Relaxed structures: I4/mmm TiAl3(101) on I-42d CuGaTe2(110)

6 cells of TiAl3(101) on 2 of CuGaTe2(110), with [1-3-1] along [1-11]; the film is strained by −0.2% and −5.0% in the plane and +1.8% along its normal. The learned potential PET-MAD placed the film on the substrate, for up to three pairs of terminations. DFT then relaxed up to 6 Å on each side of the interface, with the rest of the substrate held and the rest of the film rigid, and the same atoms of each slab alone.

The interface (72 Al, 22 Cu, 22 Ga, 44 Te and 24 Ti atoms), relaxed in r2SCAN+rVV10:
184
Lattice="7.338 0 0 2.4839 13.85 0 0 0 50.4" pbc="T T F"
Te 2.336 6.11 7.131
Te 7.247 13.035 7.131
Te 7.25 2.702 7.414
Te 4.823 9.627 7.414
Ga 6.858 0.208 8.076
Cu 2.103 3.822 8.105
Ga 4.431 7.133 8.076
Cu 7.014 10.747 8.105
Cu 1.431 6.836 9.426
Cu 6.342 13.761 9.426
Te 3.663 2.519 9.577
Ga 6.097 3.525 9.611
Te 8.574 9.444 9.577
Ga 3.67 10.45 9.611
Te 6.238 6.148 9.669
Te 3.81 13.073 9.669
Cu 7.338 0.014 11.72
Ga 2.457 3.441 11.724
Te 2.49 6.083 11.66
Cu 4.911 6.939 11.72
Ga 7.367 10.366 11.724
Te 7.401 13.008 11.66
Te 7.304 2.576 11.775
Te 4.877 9.501 11.775
Ga 3.669 0 13.848
Cu 6.124 3.462 13.848
Te 6.103 6.019 13.799
Ga 1.242 6.925 13.848
Cu 3.697 10.387 13.848
Te 3.676 12.944 13.799
Te 3.704 2.637 13.897
Te 8.615 9.562 13.897
Te 7.373 2.637 15.922
Te 4.946 9.562 15.922
Ga 0 0 15.97
Cu 2.455 3.462 15.97
Te 2.434 6.019 16.019
Ga 4.911 6.925 15.97
Cu 7.366 10.387 15.97
Te 7.345 12.944 16.019
Te 3.648 2.557 18.044
Te 8.559 9.482 18.044
Cu 3.669 0 18.093
Ga 6.124 3.462 18.093
Te 6.16 6.099 18.142
Cu 1.242 6.925 18.093
Ga 3.697 10.387 18.093
Te 3.733 13.024 18.142
Cu 0 0 20.215
Ga 2.455 3.462 20.215
Te 2.491 6.099 20.166
Cu 4.911 6.925 20.215
Ga 7.366 10.387 20.215
Te 7.402 13.024 20.166
Te 7.317 2.557 20.264
Te 4.89 9.482 20.264
Ga 3.669 0 22.338
Cu 6.124 3.462 22.338
Te 6.103 6.019 22.289
Ga 1.242 6.925 22.338
Cu 3.697 10.387 22.338
Te 3.676 12.944 22.289
Te 3.704 2.637 22.387
Te 8.615 9.562 22.387
Ga 4.817 6.988 24.336
Te 4.996 9.582 24.349
Cu 2.375 3.45 24.403
Te 7.311 2.598 24.453
Te 2.377 6.022 24.504
Cu 7.406 10.442 24.47
Te 7.409 12.997 24.501
Ga 2.599 13.803 24.554
Ga 5.814 3.493 26.443
Cu 8.443 7.088 26.45
Cu 3.819 0.289 26.53
Te 6.042 6.117 26.452
Ga 3.718 10.299 26.519
Te 8.542 9.616 26.629
Te 3.341 2.791 26.691
Te 4.041 12.907 26.676
Te 8.24 13.362 28.225
Cu 4.508 6.68 28.38
Te 5.114 9.114 28.525
Te 2.018 6.173 28.696
Ga 3.487 0.992 29.029
Te 6.821 3.359 28.953
Ga 8.307 10.361 29.271
Cu 3.997 12.954 29.419
Al 7.165 0.934 30.168
Al 5.277 5.421 30.242
Al 3.542 10.409 30.172
Al 6.425 12.444 30.183
Al 2.396 3.126 30.289
Al 8.086 7.9 30.251
Ti 3.539 7.562 30.784
Ti 8.009 5.194 30.925
Ti 6.354 9.871 30.994
Ti 9.163 12.224 30.988
Ti 5.093 2.867 31.106
Ti 2.292 0.654 31.237
Al 4.998 0.336 31.936
Al 3.36 4.922 31.938
Al 6.214 7.24 31.904
Al 1.778 9.578 31.959
Al 4.571 11.9 31.991
Al 0.508 2.624 32.062
Al 6.087 4.648 32.823
Al 1.614 6.969 32.758
Al 4.429 9.261 32.757
Al 7.291 11.595 32.811
Al 0.312 0.012 32.885
Al 3.23 2.353 32.938
Al 1.437 4.391 33.745
Al 4.285 6.675 33.705
Al 7.138 8.975 33.687
Al 2.649 11.287 33.742
Al 5.88 2.053 33.761
Al 5.537 13.603 33.758
Ti 1.261 1.774 34.636
Ti 4.136 4.106 34.623
Ti 6.991 6.409 34.596
Ti 2.512 8.703 34.603
Ti 5.358 10.992 34.601
Ti 8.215 13.308 34.636
Al 3.961 1.5 35.538
Al 6.819 3.817 35.508
Al 2.345 6.127 35.502
Al 5.202 8.425 35.493
Al 8.057 10.721 35.503
Al 3.584 13.032 35.518
Al 6.654 1.219 36.4
Al 2.176 3.527 36.4
Al 5.037 5.835 36.4
Al 7.896 8.144 36.4
Al 3.418 10.452 36.4
Al 6.278 12.76 36.4
Al 2.011 0.924 37.289
Al 4.871 3.232 37.289
Al 7.731 5.541 37.289
Al 3.253 7.849 37.289
Al 6.113 10.157 37.289
Al 8.973 12.466 37.289
Ti 4.715 0.643 38.173
Ti 7.575 2.952 38.173
Ti 3.097 5.26 38.173
Ti 5.957 7.568 38.173
Ti 8.817 9.877 38.173
Ti 4.339 12.185 38.173
Al 0.077 0.367 39.048
Al 2.937 2.675 39.048
Al 5.797 4.984 39.048
Al 1.319 7.292 39.048
Al 4.179 9.601 39.048
Al 7.039 11.909 39.048
Al 2.773 0.076 39.929
Al 5.633 2.384 39.929
Al 1.155 4.693 39.929
Al 4.015 7.001 39.929
Al 6.875 9.309 39.929
Al 2.397 11.618 39.929
Al 0.984 2.108 40.808
Al 3.844 4.416 40.808
Al 6.704 6.724 40.808
Al 2.226 9.033 40.808
Al 5.086 11.341 40.808
Al 7.946 13.649 40.808
Ti 3.684 1.82 41.7
Ti 6.544 4.128 41.7
Ti 2.066 6.437 41.7
Ti 4.926 8.745 41.7
Ti 7.785 11.053 41.7
Ti 3.308 13.362 41.7
Al 6.34 1.62 42.596
Al 1.862 3.928 42.596
Al 4.722 6.236 42.596
Al 7.582 8.545 42.596
Al 3.104 10.853 42.596
Al 5.964 13.161 42.596
Al 1.56 1.454 43.347
Al 4.42 3.763 43.347
Al 7.28 6.071 43.347
Al 2.802 8.379 43.347
Al 5.662 10.688 43.347
Al 8.522 12.996 43.347

The strained slab of I4/mmm TiAl3(101) alone (72 Al and 24 Ti atoms), relaxed in r2SCAN+rVV10:
96
Lattice="7.338 0 0 2.4839 13.85 0 0 0 26.88" pbc="T T F"
Al 6.948 0.899 6.83
Al 2.47 3.207 6.83
Al 5.33 5.516 6.83
Al 8.19 7.824 6.83
Al 3.712 10.132 6.83
Al 6.572 12.441 6.83
Ti 2.25 0.63 7.635
Ti 5.11 2.939 7.635
Ti 7.97 5.247 7.635
Ti 3.492 7.555 7.635
Ti 6.352 9.864 7.635
Ti 9.212 12.172 7.635
Al 4.977 0.345 8.561
Al 0.499 2.654 8.561
Al 3.359 4.962 8.561
Al 6.219 7.27 8.561
Al 1.741 9.579 8.561
Al 4.601 11.887 8.561
Al 0.327 0.059 9.449
Al 3.187 2.368 9.449
Al 6.047 4.676 9.449
Al 1.569 6.985 9.449
Al 4.428 9.293 9.449
Al 7.288 11.601 9.449
Al 5.884 2.078 10.361
Al 1.406 4.386 10.361
Al 4.266 6.694 10.361
Al 7.126 9.003 10.361
Al 2.648 11.311 10.361
Al 5.508 13.619 10.361
Ti 1.249 1.795 11.263
Ti 4.109 4.103 11.263
Ti 6.969 6.411 11.263
Ti 2.491 8.72 11.263
Ti 5.351 11.028 11.263
Ti 8.211 13.336 11.263
Al 3.95 1.512 12.149
Al 6.81 3.82 12.149
Al 2.332 6.128 12.149
Al 5.192 8.437 12.149
Al 8.052 10.745 12.149
Al 3.574 13.053 12.149
Al 6.644 1.232 13.044
Al 2.166 3.541 13.044
Al 5.026 5.849 13.044
Al 7.886 8.157 13.044
Al 3.408 10.466 13.044
Al 6.268 12.774 13.044
Al 2 0.938 13.933
Al 4.86 3.246 13.933
Al 7.72 5.555 13.933
Al 3.242 7.863 13.933
Al 6.102 10.171 13.933
Al 8.962 12.48 13.933
Ti 4.704 0.657 14.818
Ti 7.564 2.966 14.818
Ti 3.086 5.274 14.818
Ti 5.946 7.582 14.818
Ti 8.806 9.891 14.818
Ti 4.328 12.199 14.818
Al 7.404 0.381 15.693
Al 2.926 2.689 15.693
Al 5.786 4.998 15.693
Al 8.646 7.306 15.693
Al 4.168 9.614 15.693
Al 7.028 11.923 15.693
Al 2.763 0.09 16.573
Al 5.623 2.398 16.573
Al 1.145 4.707 16.573
Al 4.005 7.015 16.573
Al 6.864 9.323 16.573
Al 2.386 11.632 16.573
Al 0.973 2.122 17.453
Al 3.833 4.43 17.453
Al 6.693 6.738 17.453
Al 2.215 9.047 17.453
Al 5.075 11.355 17.453
Al 7.935 13.663 17.453
Ti 3.673 1.834 18.345
Ti 6.533 4.142 18.345
Ti 2.055 6.451 18.345
Ti 4.915 8.759 18.345
Ti 7.775 11.067 18.345
Ti 3.297 13.376 18.345
Al 6.33 1.633 19.24
Al 1.852 3.942 19.24
Al 4.712 6.25 19.24
Al 7.572 8.559 19.24
Al 3.094 10.867 19.24
Al 5.954 13.175 19.24
Al 1.55 1.468 19.991
Al 4.41 3.776 19.991
Al 7.269 6.085 19.991
Al 2.791 8.393 19.991
Al 5.651 10.701 19.991
Al 8.511 13.01 19.991

The interface (72 Al, 22 Cu, 22 Ga, 44 Te and 24 Ti atoms), relaxed in r2SCAN+rVV10:
184
Lattice="7.338 0 0 2.4839 13.85 0 0 0 50.4" pbc="T T F"
Te 2.336 6.11 6.996
Te 7.247 13.035 6.996
Te 7.25 2.702 7.279
Te 4.823 9.627 7.279
Ga 6.858 0.208 7.941
Ga 4.431 7.133 7.941
Cu 2.103 3.822 7.97
Cu 7.014 10.747 7.97
Cu 1.431 6.836 9.291
Cu 6.342 13.761 9.291
Te 3.663 2.519 9.442
Te 8.574 9.444 9.442
Ga 6.097 3.525 9.477
Te 6.238 6.148 9.535
Ga 3.67 10.45 9.477
Te 3.81 13.073 9.535
Te 2.49 6.083 11.525
Te 7.401 13.008 11.525
Cu 7.338 0.014 11.585
Te 7.304 2.576 11.64
Ga 2.457 3.441 11.589
Cu 4.911 6.939 11.585
Te 4.877 9.501 11.64
Ga 7.367 10.366 11.589
Ga 3.669 0 13.713
Cu 6.124 3.462 13.713
Te 6.103 6.019 13.664
Ga 1.242 6.925 13.713
Cu 3.697 10.387 13.713
Te 3.676 12.944 13.664
Te 3.704 2.637 13.762
Te 8.615 9.562 13.762
Ga 0 0 15.836
Te 7.373 2.637 15.787
Cu 2.455 3.462 15.836
Ga 4.911 6.925 15.836
Te 4.946 9.562 15.787
Cu 7.366 10.387 15.836
Te 2.434 6.019 15.884
Te 7.345 12.944 15.884
Te 3.648 2.557 17.909
Te 8.559 9.482 17.909
Cu 3.669 0 17.958
Ga 6.124 3.462 17.958
Te 6.16 6.099 18.007
Cu 1.242 6.925 17.958
Ga 3.697 10.387 17.958
Te 3.733 13.024 18.007
Te 2.491 6.099 20.032
Te 7.402 13.024 20.032
Cu 0 0 20.08
Te 7.317 2.557 20.129
Ga 2.455 3.462 20.08
Cu 4.911 6.925 20.08
Te 4.89 9.482 20.129
Ga 7.366 10.387 20.08
Ga 3.669 0 22.203
Cu 6.124 3.462 22.203
Te 6.103 6.019 22.154
Ga 1.242 6.925 22.203
Cu 3.697 10.387 22.203
Te 3.676 12.944 22.154
Te 3.704 2.637 22.252
Te 8.615 9.562 22.252
Te 5.018 9.475 24.08
Te 7.419 2.708 24.212
Cu 7.319 10.518 24.219
Ga 0.02 0.081 24.3
Cu 2.534 3.434 24.428
Te 2.438 6.005 24.43
Ga 4.944 6.865 24.388
Te 7.362 13.04 24.398
Ga 3.56 10.302 26.029
Cu 8.469 7.064 26.347
Te 8.425 9.602 26.317
Te 3.842 12.914 26.338
Ga 6.072 3.426 26.376
Cu 3.76 0.085 26.525
Te 3.619 2.639 26.701
Te 6.112 6.104 26.669
Te 7.702 2.171 27.993
Te 5.176 9.739 27.986
Te 7.479 12.865 28.66
Te 2.28 7.2 28.804
Cu 4.961 7.306 28.8
Cu 2.958 13.108 28.76
Ga 8.451 10.277 28.936
Ga 3.967 2.963 29.472
Al 3.413 10.672 29.767
Al 5.918 1.377 29.945
Al 6.815 8.111 30.132
Al 1.058 3.357 30.25
Al 3.984 5.592 30.216
Al 5.04 12.771 30.233
Al 1.238 5.915 31.013
Al 2.82 1.364 31.152
Al 5.841 3.764 31.165
Al 4.292 8.39 31.16
Al 6.929 10.695 31.163
Al 2.58 13.005 31.19
Ti 1.602 8.703 31.611
Ti 7.206 13.276 31.834
Ti 5.992 6.331 31.919
Ti 3.022 3.926 31.954
Ti 7.532 1.665 32.136
Ti 4.43 10.916 32.155
Al 3.24 6.567 32.771
Al 8.98 11.196 32.816
Al 4.829 1.972 32.86
Al 7.72 4.288 32.948
Al 6.189 8.905 32.877
Al 4.484 13.505 32.932
Al 5.022 4.579 33.741
Al 7.936 6.933 33.682
Al 3.363 9.155 33.748
Al 2.167 2.26 33.807
Al 6.338 11.553 33.794
Al 9.066 13.792 33.801
Al 5.195 7.156 34.622
Al 3.946 0.266 34.695
Al 6.774 2.562 34.682
Al 2.342 4.875 34.652
Al 8.075 9.487 34.683
Al 3.567 11.766 34.667
Ti 6.978 5.166 35.54
Ti 2.492 7.443 35.545
Ti 5.361 9.755 35.509
Ti 1.23 0.522 35.552
Ti 4.103 2.841 35.56
Ti 8.22 12.059 35.569
Al 5.888 0.803 36.444
Al 1.41 3.111 36.444
Al 4.27 5.419 36.444
Al 7.13 7.728 36.444
Al 2.652 10.036 36.444
Al 5.512 12.344 36.444
Al 3.188 1.101 37.34
Al 6.048 3.409 37.34
Al 1.57 5.718 37.34
Al 4.43 8.026 37.34
Al 7.29 10.334 37.34
Al 2.812 12.643 37.34
Al 0.494 1.395 38.229
Al 3.354 3.704 38.229
Al 6.214 6.012 38.229
Al 1.736 8.32 38.229
Al 4.595 10.629 38.229
Al 7.455 12.937 38.229
Ti 5.131 1.667 39.095
Ti 7.991 3.975 39.095
Ti 3.513 6.283 39.095
Ti 6.373 8.592 39.095
Ti 9.233 10.9 39.095
Ti 4.755 13.209 39.095
Al 2.426 1.948 39.989
Al 5.286 4.256 39.989
Al 8.146 6.564 39.989
Al 3.668 8.873 39.989
Al 6.528 11.181 39.989
Al 9.388 13.489 39.989
Al 7.055 2.249 40.877
Al 2.578 4.558 40.877
Al 5.438 6.866 40.877
Al 8.297 9.174 40.877
Al 3.819 11.483 40.877
Al 6.679 13.791 40.877
Al 1.506 0.229 41.785
Al 4.366 2.537 41.785
Al 7.226 4.845 41.785
Al 2.748 7.153 41.785
Al 5.608 9.462 41.785
Al 8.468 11.77 41.785
Ti 6.142 0.492 42.669
Ti 1.664 2.8 42.669
Ti 4.524 5.108 42.669
Ti 7.384 7.417 42.669
Ti 2.906 9.725 42.669
Ti 5.766 12.033 42.669
Al 3.5 0.753 43.501
Al 6.36 3.062 43.501
Al 1.882 5.37 43.501
Al 4.742 7.678 43.501
Al 7.602 9.987 43.501
Al 3.124 12.295 43.501

The strained slab of I4/mmm TiAl3(101) alone (72 Al and 24 Ti atoms), relaxed in r2SCAN+rVV10:
96
Lattice="7.338 0 0 2.4839 13.85 0 0 0 26.88" pbc="T T F"
Al 5.383 1.397 6.839
Al 0.905 3.706 6.839
Al 3.765 6.014 6.839
Al 6.625 8.322 6.839
Al 2.147 10.631 6.839
Al 5.007 12.939 6.839
Al 2.841 1.534 7.575
Al 5.701 3.842 7.575
Al 1.223 6.151 7.575
Al 4.083 8.459 7.575
Al 6.943 10.767 7.575
Al 2.465 13.076 7.575
Ti 7.535 1.738 8.47
Ti 3.057 4.046 8.47
Ti 5.917 6.354 8.47
Ti 8.777 8.663 8.47
Ti 4.299 10.971 8.47
Ti 7.159 13.28 8.47
Al 4.836 2.026 9.394
Al 7.696 4.335 9.394
Al 3.218 6.643 9.394
Al 6.078 8.951 9.394
Al 8.938 11.26 9.394
Al 4.46 13.568 9.394
Al 6.614 0.004 10.261
Al 2.136 2.312 10.261
Al 4.996 4.62 10.261
Al 7.856 6.929 10.261
Al 3.378 9.237 10.261
Al 6.238 11.545 10.261
Al 3.935 0.274 11.154
Al 6.795 2.582 11.154
Al 2.317 4.891 11.154
Al 5.177 7.199 11.154
Al 8.037 9.507 11.154
Al 3.559 11.816 11.154
Ti 1.233 0.556 12.044
Ti 4.093 2.864 12.044
Ti 6.953 5.172 12.044
Ti 2.475 7.481 12.044
Ti 5.335 9.789 12.044
Ti 8.195 12.097 12.044
Al 5.871 0.83 12.936
Al 1.393 3.138 12.936
Al 4.253 5.446 12.936
Al 7.113 7.755 12.936
Al 2.635 10.063 12.936
Al 5.495 12.371 12.936
Al 3.171 1.128 13.832
Al 6.031 3.436 13.832
Al 1.553 5.745 13.832
Al 4.413 8.053 13.832
Al 7.273 10.361 13.832
Al 2.795 12.669 13.832
Al 0.477 1.422 14.722
Al 3.337 3.731 14.722
Al 6.197 6.039 14.722
Al 1.719 8.347 14.722
Al 4.579 10.656 14.722
Al 7.439 12.964 14.722
Ti 5.115 1.694 15.588
Ti 7.975 4.002 15.588
Ti 3.497 6.31 15.588
Ti 6.357 8.619 15.588
Ti 9.217 10.927 15.588
Ti 4.739 13.235 15.588
Al 2.409 1.975 16.481
Al 5.269 4.283 16.481
Al 8.129 6.591 16.481
Al 3.651 8.9 16.481
Al 6.511 11.208 16.481
Al 9.371 13.516 16.481
Al 7.039 2.276 17.37
Al 2.561 4.585 17.37
Al 5.421 6.893 17.37
Al 8.281 9.201 17.37
Al 3.803 11.51 17.37
Al 6.663 13.818 17.37
Al 1.49 0.255 18.277
Al 4.35 2.564 18.277
Al 7.21 4.872 18.277
Al 2.732 7.18 18.277
Al 5.592 9.489 18.277
Al 8.452 11.797 18.277
Ti 6.125 0.518 19.161
Ti 1.647 2.827 19.161
Ti 4.507 5.135 19.161
Ti 7.367 7.443 19.161
Ti 2.889 9.752 19.161
Ti 5.749 12.06 19.161
Al 3.484 0.78 19.993
Al 6.344 3.089 19.993
Al 1.866 5.397 19.993
Al 4.726 7.705 19.993
Al 7.586 10.014 19.993
Al 3.108 12.322 19.993
